Relaxed crystal structures

BiAl2Se4 (P4/nnc), relaxed in r2SCAN+rVV10:
{"group": "P4/nnc", "origin": 2, "cell": {"a": 7.795, "c": 12.444}, "sites": [["Bi", "4e", 0.25, 0.25, 0.1235], ["Al", "4c", 0.25, 0.75, 0.75], ["Al", "4d", 0.25, 0.75, 0], ["Se", "16k", 0.0788, 0.5892, 0.1253]]}

BiAl2S4 (P4/nnc), relaxed in r2SCAN+rVV10:
{"group": "P4/nnc", "origin": 2, "cell": {"a": 7.511, "c": 11.891}, "sites": [["Bi", "4e", 0.25, 0.25, 0.118], ["Al", "4c", 0.25, 0.75, 0.75], ["Al", "4d", 0.25, 0.75, 0], ["S", "16k", 0.0878, 0.5909, 0.1251]]}

LiAlP2S6 (P-31c), relaxed in r2SCAN+rVV10:
{"group": "P-31c", "cell": {"a": 5.929, "c": 12.87}, "sites": [["Li", "2d", "2/3", "1/3", 0.25], ["Al", "2a", 0, 0, 0.25], ["P", "4f", "1/3", "2/3", 0.1657], ["S", "12i", 0.3102, 0.323, 0.1271]]}

Cs2TlAlCl6 (Fm-3m), relaxed in r2SCAN+rVV10:
{"group": "Fm-3m", "cell": {"a": 10.662}, "sites": [["Cs", "8c", 0.25, 0.25, 0.25], ["Tl", "4b", 0.5, 0.5, 0.5], ["Al", "4a", 0, 0, 0], ["Cl", "24e", 0.2184, 0, 0]]}

Cs2InAlCl6 (Fm-3m), relaxed in r2SCAN+rVV10:
{"group": "Fm-3m", "cell": {"a": 10.614}, "sites": [["Cs", "8c", 0.25, 0.25, 0.25], ["In", "4b", 0.5, 0.5, 0.5], ["Al", "4a", 0, 0, 0], ["Cl", "24e", 0.2198, 0, 0]]}

LiHg2AlCl6 (P1), relaxed in r2SCAN+rVV10:
{"group": "P1", "cell": {"a": 5.27, "b": 6.329, "c": 8.462, "alpha": 82.11, "beta": 89.91, "gamma": 65.8}, "sites": [["Hg", "1a", 0.902, 0.197, 0.049], ["Hg", "1a", 0.1128, 0.7811, 0.9794], ["Cl", "1a", 0.7072, 0.5639, 0.1654], ["Cl", "1a", 0.2944, 0.3976, 0.9015], ["Al", "1a", 0.2578, -0.0035, 0.5389], ["Cl", "1a", 0.4145, 0.138, 0.3332], ["Cl", "1a", 0.1388, 0.7392, 0.4585], ["Cl", "1a", 0.8903, 0.2688, 0.6106], ["Cl", "1a", 0.5578, 0.8469, 0.7349], ["Li", "1a", 0.5479, 0.4339, 0.3987]]}

CaAlNbO5 (C2/c), relaxed in r2SCAN+rVV10:
{"group": "C2/c", "cell": {"a": 6.663, "b": 8.934, "c": 7.329, "beta": 114.1}, "sites": [["Ca", "4e", 0, 0.3335, 0.25], ["Al", "4e", 0, 0.684, 0.25], ["Nb", "4a", 0, 0, 0], ["O", "4e", 0, 0.0756, 0.25], ["O", "8f", 0.107, 0.2035, 0.6141], ["O", "8f", 0.1901, 0.4409, 0.9162]]}

LiHg2AlCl6 (P1), relaxed in PBEsol:
{"group": "P1", "cell": {"a": 5.374, "b": 6.355, "c": 8.786, "alpha": 81.38, "beta": 89.15, "gamma": 64.88}, "sites": [["Hg", "1a", 0.902, 0.197, 0.049], ["Hg", "1a", 0.1159, 0.7817, 0.9796], ["Cl", "1a", 0.6951, 0.5572, 0.161], ["Cl", "1a", 0.2853, 0.3971, 0.9135], ["Al", "1a", 0.2524, 0.0004, 0.5408], ["Cl", "1a", 0.4123, 0.1398, 0.3426], ["Cl", "1a", 0.1472, 0.7404, 0.4623], ["Cl", "1a", 0.8812, 0.2759, 0.6043], ["Cl", "1a", 0.5362, 0.8536, 0.7356], ["Li", "1a", 0.55, 0.4329, 0.3962]]}

NaHg2AlBr6 (P1), relaxed in r2SCAN+rVV10:
{"group": "P1", "cell": {"a": 6.337, "b": 6.779, "c": 7.835, "alpha": 91.04, "beta": 81.84, "gamma": 71.41}, "sites": [["Hg", "1a", 0.906, 0.19, 0.048], ["Hg", "1a", 0.0929, 0.7962, 0.9694], ["Br", "1a", 0.709, 0.5653, 0.1587], ["Br", "1a", 0.3031, 0.4228, 0.8626], ["Al", "1a", 0.211, 0.0178, 0.4915], ["Br", "1a", 0.3765, 0.1546, 0.2623], ["Br", "1a", 0.0802, 0.7574, 0.404], ["Br", "1a", 0.9002, 0.2811, 0.6325], ["Br", "1a", 0.4811, 0.8816, 0.6653], ["Na", "1a", 0.487, 0.4601, 0.493]]}

NaAlP2S6 (P-31c), relaxed in r2SCAN+rVV10:
{"group": "P-31c", "cell": {"a": 6.072, "c": 13.024}, "sites": [["Na", "2d", "2/3", "1/3", 0.25], ["Al", "2a", 0, 0, 0.25], ["P", "4f", "1/3", "2/3", 0.166], ["S", "12i", 0.2874, 0.3218, 0.1254]]}
